Relaxed structures: P42/nmc ZrO2(100) on I23 Bi12GeO20(110)

4 cells of ZrO2(100) on 1 of Bi12GeO20(110), with [02-1] along [1-1-1]; the film is strained by −0.6% and −2.8% in the plane and +0.9% along its normal. The learned potential PET-MAD placed the film on the substrate, for up to three pairs of terminations. DFT then relaxed up to 6 Å on each side of the interface, with the rest of the substrate held and the rest of the film rigid, and the same atoms of each slab alone.

The interface (36 Bi, 3 Ge, 148 O and 44 Zr atoms), relaxed in r2SCAN+rVV10:
231
Lattice="8.7578 0 0 -2.9193 8.257 0 0 0 56" pbc="T T F"
Bi 3.986 3.894 7.547
O 4.579 6.088 7.85
O -1.004 3.807 8.243
O 2.211 4.739 8.151
O 2.108 8.01 8.384
Bi 2.961 0.207 8.742
Bi 6.62 5.677 8.686
O 3.488 2.208 8.897
O 5.245 4.147 9.331
Bi 2.96 6.446 9.373
O 0.713 0.889 9.505
Bi 0.623 3.514 9.488
Bi 6.081 2.1 9.848
O 0.503 5.673 10.016
O 3.364 0.032 10.844
O 6.378 6.574 10.772
Ge 0.044 0.052 10.873
O 7.042 0.07 10.908
O 7.624 3.202 10.941
O 5.091 2.379 11.718
Bi 0.081 6.318 11.938
Bi 2.974 1.863 12.024
Bi 4.885 4.929 12.259
O 0.633 0.744 12.383
O 2.174 6.314 12.545
O 0.747 4.045 12.771
Bi -0.931 2.827 13.068
Bi 3.039 8.068 13.283
O 6.607 4.652 13.426
O 3.513 0.578 13.599
O 3.687 3.736 13.652
O 4.696 6.641 13.691
Bi -2.164 7.536 14.428
Bi 1.988 4.601 14.505
O 1.776 2.512 15.242
O 8.131 0.593 15.28
O 2.293 7.633 15.333
O -0.735 3.651 15.507
Bi 3.675 1.426 15.649
Bi 5.895 4.193 15.864
O 6.432 6.185 16.187
O 2.293 0.031 16.361
O 3.51 4.964 16.595
Bi 0.119 2.151 16.682
Bi 3.675 7.552 16.897
Bi 0.119 6.295 17.009
O 6.432 1.494 17.188
O 3.51 2.458 18.042
O 1.147 4.128 18.042
Ge 2.919 4.128 18.042
O 6.348 4.128 18.042
O 1.776 7.361 18.042
O -0.735 6.563 18.896
Bi 5.895 2.211 19.075
Bi 5.895 5.982 19.186
Bi 1.988 0.829 19.401
O 3.51 4.964 19.488
O -0.735 2.172 19.723
O 3.687 8.126 19.896
Bi 1.988 6.955 20.219
Bi 0.119 3.94 20.434
O 3.687 0.524 20.577
O 1.776 2.512 20.841
O 6.432 4.706 20.75
O -2.151 7.864 20.803
Bi 3.675 3.408 21.579
Bi 7.827 0.472 21.656
O 2.293 4.722 22.431
O 4.696 6.641 22.393
O -0.627 3.505 22.484
O 2.184 7.78 22.657
Bi 6.594 5.554 22.8
Bi 2.976 0.064 23.015
O 3.631 2.034 23.32
O 5.215 4.21 23.634
O 0.545 0.986 23.673
Bi 3.048 6.252 23.842
Bi 0.724 3.441 24.066
Bi 5.945 2.229 24.153
O 0.484 5.647 24.27
O -2.209 6.738 25.029
Ge 0.052 0.111 25.119
O 4.116 8.219 25.103
O 3.156 0.071 25.2
O -1.052 3.301 25.393
O 5.154 2.021 26.055
Bi -0.087 6.479 26.094
O 2.095 6.588 26.368
O 0.482 0.891 26.607
Bi 3.003 1.883 26.687
Bi 5.309 5.161 26.912
Bi 3.052 8.225 27.169
O 3.675 3.914 27.309
Bi 7.834 2.552 27.561
O 3.924 0.616 28.148
O 1.026 2.981 28.201
O 6.924 4.589 28.196
O 4.285 6.532 28.217
Bi 2.126 4.931 28.528
O 2.944 3.538 29.972
O 6.329 0.587 30.114
O 7.747 2.758 30.094
O 2.049 6.781 30.051
Zr 4.15 0.398 30.232
O -2.348 6.945 30.227
O 0.444 4.816 30.312
O 4.98 4.861 30.334
O 2.122 0.916 30.378
Zr 1.095 2.675 30.444
Zr 7.016 4.785 30.378
Zr 4.28 6.811 30.364
Zr 6.936 1.647 31.787
O 4.626 1.695 31.77
Zr 4.074 3.813 31.929
Zr 1.191 5.767 32.006
O 3.287 5.776 32.021
O 0.482 7.708 31.978
Zr -1.695 7.903 31.951
O 0.271 1.617 32.066
O 6.287 3.614 32.066
O -1.092 5.759 32.099
O 4.804 7.801 32.061
O 1.871 3.605 32.155
O 6.38 0.972 33.746
Zr 4.156 0.752 33.841
O 2.088 0.878 33.778
O 3.628 2.922 33.845
O 0.619 5.025 33.847
O 4.969 5.023 33.788
Zr 1.186 2.756 33.912
Zr 7.049 4.83 33.88
Zr 4.143 6.917 33.868
O -2.313 7.11 33.86
O 2.083 7.096 33.894
O -0.826 2.985 33.994
O 0.372 1.586 35.654
O 4.747 1.579 35.654
Zr 7.058 1.753 35.654
O 1.828 3.643 35.654
O 6.211 3.65 35.654
Zr 4.139 3.817 35.654
O -1.091 5.707 35.654
O 3.291 5.715 35.654
Zr 1.22 5.881 35.654
O 0.372 7.779 35.654
O 4.748 7.771 35.654
Zr -1.699 7.946 35.654
Zr 4.146 0.726 37.469
O 2.074 0.891 37.468
O 6.46 0.896 37.468
Zr 1.227 2.79 37.469
O -0.845 2.955 37.468
O 3.541 2.96 37.468
Zr -1.692 4.854 37.469
O 0.622 5.025 37.468
O 4.994 5.02 37.468
Zr 4.146 6.919 37.469
O -2.297 7.089 37.468
O 2.074 7.084 37.468
O 0.372 1.586 39.282
O 4.747 1.579 39.282
Zr 7.058 1.753 39.282
O 1.828 3.643 39.282
O 6.211 3.65 39.282
Zr 4.139 3.817 39.282
O -1.091 5.707 39.282
O 3.291 5.715 39.282
Zr 1.22 5.881 39.282
O 0.372 7.779 39.282
O 4.748 7.771 39.282
Zr -1.699 7.946 39.282
Zr 4.146 0.726 41.097
O 2.074 0.891 41.096
O 6.46 0.896 41.097
Zr 1.227 2.79 41.097
O -0.845 2.955 41.096
O 3.541 2.96 41.097
Zr -1.692 4.854 41.097
O 0.622 5.025 41.097
O 4.994 5.02 41.096
Zr 4.146 6.919 41.097
O -2.297 7.089 41.097
O 2.074 7.084 41.096
O 0.372 1.586 42.911
O 4.747 1.579 42.911
Zr 7.058 1.753 42.911
O 1.828 3.643 42.911
O 6.211 3.65 42.911
Zr 4.139 3.817 42.911
O -1.091 5.707 42.911
O 3.291 5.715 42.911
Zr 1.22 5.881 42.911
O 0.372 7.779 42.911
O 4.748 7.771 42.911
Zr -1.699 7.946 42.911
Zr 4.121 0.694 44.627
O 2.097 0.927 44.642
Zr 1.202 2.758 44.627
O -0.822 2.992 44.642
Zr 7.04 4.822 44.627
O 5.016 5.056 44.642
Zr 4.121 6.887 44.627
O 2.097 7.12 44.642
O 6.478 0.928 44.758
O 3.559 2.992 44.758
O 0.639 5.057 44.758
O -2.28 7.121 44.758
O 4.655 1.448 46.546
O 1.736 3.512 46.546
O -1.183 5.576 46.546
O 4.655 7.64 46.546
O 0.269 1.436 46.569
O 6.107 3.5 46.569
O 3.188 5.565 46.569
O 0.269 7.629 46.569
Zr 6.886 1.506 46.792
Zr 3.967 3.57 46.792
Zr 1.048 5.634 46.792
Zr -1.872 7.699 46.792
Zr 3.946 0.446 48.134
Zr 1.027 2.51 48.134
Zr 6.865 4.574 48.134
Zr 3.946 6.639 48.134
O 6.158 0.477 48.396
O 3.239 2.541 48.396
O 0.319 4.605 48.396
O 6.158 6.67 48.396
O 1.839 0.558 48.451
O 7.677 2.623 48.451
O 4.758 4.687 48.451
O 1.839 6.751 48.451

The strained slab of P42/nmc ZrO2(100) alone (88 O and 44 Zr atoms), relaxed in r2SCAN+rVV10:
132
Lattice="8.7578 0 0 -2.9193 8.257 0 0 0 32" pbc="T T F"
O 1.832 0.554 6.843
O 7.671 2.619 6.843
O 4.752 4.683 6.843
O 1.833 6.748 6.843
O 6.157 0.477 6.894
O 3.238 2.542 6.894
O 0.318 4.606 6.894
O 6.157 6.67 6.894
Zr 3.949 0.452 7.146
Zr 1.031 2.516 7.146
Zr 6.869 4.581 7.146
Zr 3.95 6.645 7.146
Zr 6.89 1.514 8.495
Zr 3.971 3.579 8.495
Zr 1.052 5.643 8.495
Zr -1.868 7.707 8.495
O 0.278 1.453 8.722
O 4.665 1.464 8.729
O 1.746 3.529 8.729
O 6.117 3.517 8.722
O -1.173 5.593 8.729
O 3.197 5.582 8.722
O 0.278 7.646 8.722
O 4.665 7.657 8.729
O 6.47 0.919 10.523
O 3.55 2.983 10.523
O 0.631 5.048 10.523
O -2.288 7.112 10.523
Zr 4.118 0.692 10.642
O 2.088 0.917 10.631
Zr 1.199 2.756 10.642
O -0.832 2.981 10.631
Zr 7.037 4.821 10.642
O 5.007 5.045 10.631
Zr 4.118 6.885 10.642
O 2.088 7.11 10.631
O 0.369 1.584 12.37
O 4.745 1.576 12.37
Zr 7.056 1.751 12.37
O 1.825 3.641 12.37
O 6.208 3.648 12.37
Zr 4.136 3.815 12.37
O -1.094 5.705 12.37
O 3.289 5.712 12.37
Zr 1.217 5.879 12.37
O 0.369 7.777 12.37
O 4.745 7.769 12.37
Zr -1.702 7.944 12.37
Zr 4.143 0.724 14.185
O 2.072 0.889 14.184
O 6.457 0.894 14.184
Zr 1.224 2.788 14.185
O -0.848 2.953 14.184
O 3.538 2.958 14.184
Zr -1.695 4.852 14.185
O 0.619 5.022 14.184
O 4.991 5.018 14.184
Zr 4.143 6.916 14.185
O -2.3 7.087 14.184
O 2.072 7.082 14.184
O 0.369 1.584 15.998
O 4.745 1.576 15.998
Zr 7.056 1.751 15.998
O 1.825 3.641 15.998
O 6.208 3.648 15.998
Zr 4.136 3.815 15.998
O -1.094 5.705 15.998
O 3.289 5.712 15.998
Zr 1.217 5.879 15.998
O 0.369 7.777 15.998
O 4.745 7.769 15.998
Zr -1.702 7.944 15.998
Zr 4.143 0.724 17.813
O 2.072 0.889 17.812
O 6.457 0.894 17.813
Zr 1.224 2.788 17.813
O -0.848 2.953 17.812
O 3.538 2.958 17.813
Zr -1.695 4.852 17.813
O 0.619 5.022 17.813
O 4.991 5.018 17.812
Zr 4.143 6.916 17.813
O -2.3 7.087 17.813
O 2.072 7.082 17.812
O 0.369 1.584 19.627
O 4.745 1.576 19.627
Zr 7.056 1.751 19.627
O 1.825 3.641 19.627
O 6.208 3.648 19.627
Zr 4.136 3.815 19.627
O -1.094 5.705 19.627
O 3.289 5.712 19.627
Zr 1.217 5.879 19.627
O 0.369 7.777 19.627
O 4.745 7.769 19.627
Zr -1.702 7.944 19.627
Zr 4.118 0.692 21.343
Zr 1.199 2.756 21.343
Zr 7.038 4.82 21.343
Zr 4.118 6.885 21.343
O 2.094 0.925 21.358
O -0.825 2.99 21.358
O 5.014 5.054 21.358
O 2.094 7.118 21.358
O 6.475 0.926 21.474
O 3.556 2.99 21.474
O 0.637 5.054 21.474
O -2.283 7.119 21.474
O 0.266 1.434 23.285
O 4.652 1.445 23.262
O 1.733 3.51 23.262
O 6.105 3.498 23.285
O -1.186 5.574 23.262
O 3.185 5.562 23.285
O 0.266 7.627 23.285
O 4.652 7.638 23.262
Zr 6.883 1.504 23.508
Zr 3.964 3.568 23.508
Zr 1.045 5.632 23.508
Zr -1.874 7.696 23.508
Zr 3.943 0.444 24.85
Zr 1.024 2.508 24.85
Zr 6.862 4.572 24.85
Zr 3.943 6.636 24.85
O 6.155 0.475 25.112
O 3.236 2.539 25.112
O 0.317 4.603 25.112
O 6.155 6.667 25.112
O 1.836 0.556 25.167
O 7.674 2.62 25.167
O 4.755 4.685 25.167
O 1.836 6.749 25.167
